Relaxed structures: Rh(001) on TiO2-ended SrTiO3(001) (cubic perovskite structure)

The metal film is strained to fit the substrate, and the learned potential PET-MAD placed it. DFT then relaxed the substrate's upper half and the film's two nearest planes, with the rest of the film rigid.

The substrate's slab alone (36 O, 12 Sr and 12 Ti atoms), relaxed in r2SCAN+rVV10:
60
Lattice="7.7941 0 0 0 7.7941 0 0 0 28.9147" pbc="T T F"
O 1.948 1.948 5.5
O 5.845 1.948 5.5
O 1.948 5.846 5.5
O 5.845 5.846 5.5
Sr 0.001 0.001 5.688
Sr 3.899 0.001 5.688
Sr 0.001 3.898 5.688
Sr 3.899 3.898 5.688
O 1.95 0 7.447
O 5.847 0 7.447
O 0 1.949 7.447
Ti 1.95 1.949 7.401
O 3.897 1.949 7.447
Ti 5.847 1.949 7.401
O 1.95 3.897 7.447
O 5.847 3.897 7.447
O 0 5.846 7.447
Ti 1.95 5.846 7.401
O 3.897 5.846 7.447
Ti 5.847 5.846 7.401
Sr 0 0 9.417
Sr 3.897 0 9.417
O 1.948 1.948 9.417
O 5.846 1.948 9.417
Sr 0 3.897 9.417
Sr 3.897 3.897 9.417
O 1.948 5.846 9.417
O 5.846 5.846 9.417
O 1.963 0.005 11.345
O 5.865 0.005 11.347
Ti 1.92 1.938 11.33
Ti 5.819 1.938 11.33
O 0.014 1.958 11.346
O 0.013 5.849 11.346
Ti 1.923 5.836 11.33
Ti 5.821 5.836 11.33
O 3.91 1.953 11.355
O 1.969 3.902 11.353
O 5.859 3.902 11.355
O 3.91 5.854 11.355
O 1.955 1.946 13.314
O 5.867 1.947 13.316
O 1.955 5.858 13.314
O 5.867 5.857 13.317
Sr 3.879 3.889 13.422
Sr 7.776 3.891 13.429
Sr 3.879 7.787 13.428
Sr 7.777 7.789 13.434
Ti 1.898 1.942 15.147
Ti 5.796 1.914 15.15
Ti 1.896 5.84 15.148
O 1.986 0.011 15.237
O 5.879 0.021 15.243
O 0.044 1.962 15.245
O 3.94 1.962 15.236
O 1.986 3.909 15.229
O 5.882 3.917 15.236
Ti 5.795 5.812 15.15
O 0.044 5.857 15.246
O 3.94 5.856 15.237

The substrate's slab alone (36 O, 12 Sr and 12 Ti atoms), relaxed in r2SCAN+rVV10:
60
Lattice="7.7941 0 0 0 7.7941 0 0 0 28.9147" pbc="T T F"
O 1.948 1.948 5.5
O 5.845 1.948 5.5
O 1.948 5.846 5.5
O 5.845 5.846 5.5
Sr 0.001 0.001 5.688
Sr 3.899 0.001 5.688
Sr 0.001 3.898 5.688
Sr 3.899 3.898 5.688
O 1.95 0 7.447
O 5.847 0 7.447
O 0 1.949 7.447
Ti 1.95 1.949 7.401
O 3.897 1.949 7.447
Ti 5.847 1.949 7.401
O 1.95 3.897 7.447
O 5.847 3.897 7.447
O 0 5.846 7.447
Ti 1.95 5.846 7.401
O 3.897 5.846 7.447
Ti 5.847 5.846 7.401
Sr 0 0 9.417
Sr 3.897 0 9.417
O 1.948 1.948 9.417
O 5.846 1.948 9.417
Sr 0 3.897 9.417
Sr 3.897 3.897 9.417
O 1.948 5.846 9.417
O 5.846 5.846 9.417
Ti 1.964 1.936 11.333
Ti 5.861 1.936 11.333
Ti 1.963 5.833 11.333
Ti 5.861 5.833 11.333
O 1.939 0.006 11.353
O 5.836 0.006 11.353
O 3.89 1.956 11.353
O 7.787 1.956 11.353
O 1.939 3.903 11.353
O 5.836 3.903 11.353
O 3.89 5.854 11.353
O 7.787 5.854 11.353
O 1.936 1.961 13.315
O 5.833 1.961 13.315
O 1.936 5.858 13.315
O 5.833 5.858 13.315
Sr 0.018 3.88 13.422
Sr 3.915 3.88 13.422
Sr 0.018 7.777 13.422
Sr 3.915 7.777 13.422
O 1.911 0.041 15.244
O 5.808 0.041 15.244
Ti 1.997 1.9 15.153
Ti 5.894 1.9 15.153
O 3.856 1.986 15.244
O 7.753 1.986 15.244
O 1.911 3.938 15.244
O 5.808 3.938 15.244
Ti 1.997 5.797 15.153
Ti 5.894 5.797 15.153
O 3.856 5.883 15.244
O 7.753 5.883 15.244

The strained film alone (36 Rh atoms), relaxed in r2SCAN+rVV10:
36
Lattice="7.7941 0 0 0 7.7941 0 0 0 28.9147" pbc="T T F"
Rh 1.452 1.172 17.452
Rh 4.05 1.172 17.452
Rh 6.648 1.172 17.452
Rh 1.452 3.77 17.452
Rh 4.05 3.77 17.452
Rh 6.648 3.77 17.452
Rh 1.452 6.368 17.452
Rh 4.05 6.368 17.452
Rh 6.648 6.368 17.452
Rh 0.149 2.471 19.354
Rh 2.747 2.471 19.354
Rh 5.345 2.471 19.354
Rh 0.149 5.069 19.354
Rh 2.747 5.069 19.354
Rh 5.345 5.069 19.354
Rh 0.149 7.667 19.354
Rh 2.747 7.667 19.354
Rh 5.345 7.667 19.354
Rh 1.446 1.173 21.306
Rh 4.044 1.173 21.306
Rh 6.642 1.173 21.306
Rh 1.446 3.771 21.306
Rh 4.044 3.771 21.306
Rh 6.642 3.771 21.306
Rh 1.446 6.369 21.306
Rh 4.044 6.369 21.306
Rh 6.642 6.369 21.306
Rh 0.147 2.472 23.201
Rh 2.745 2.472 23.201
Rh 5.343 2.472 23.201
Rh 0.147 5.07 23.201
Rh 2.745 5.07 23.201
Rh 5.343 5.07 23.201
Rh 0.147 7.668 23.201
Rh 2.745 7.668 23.201
Rh 5.343 7.668 23.201
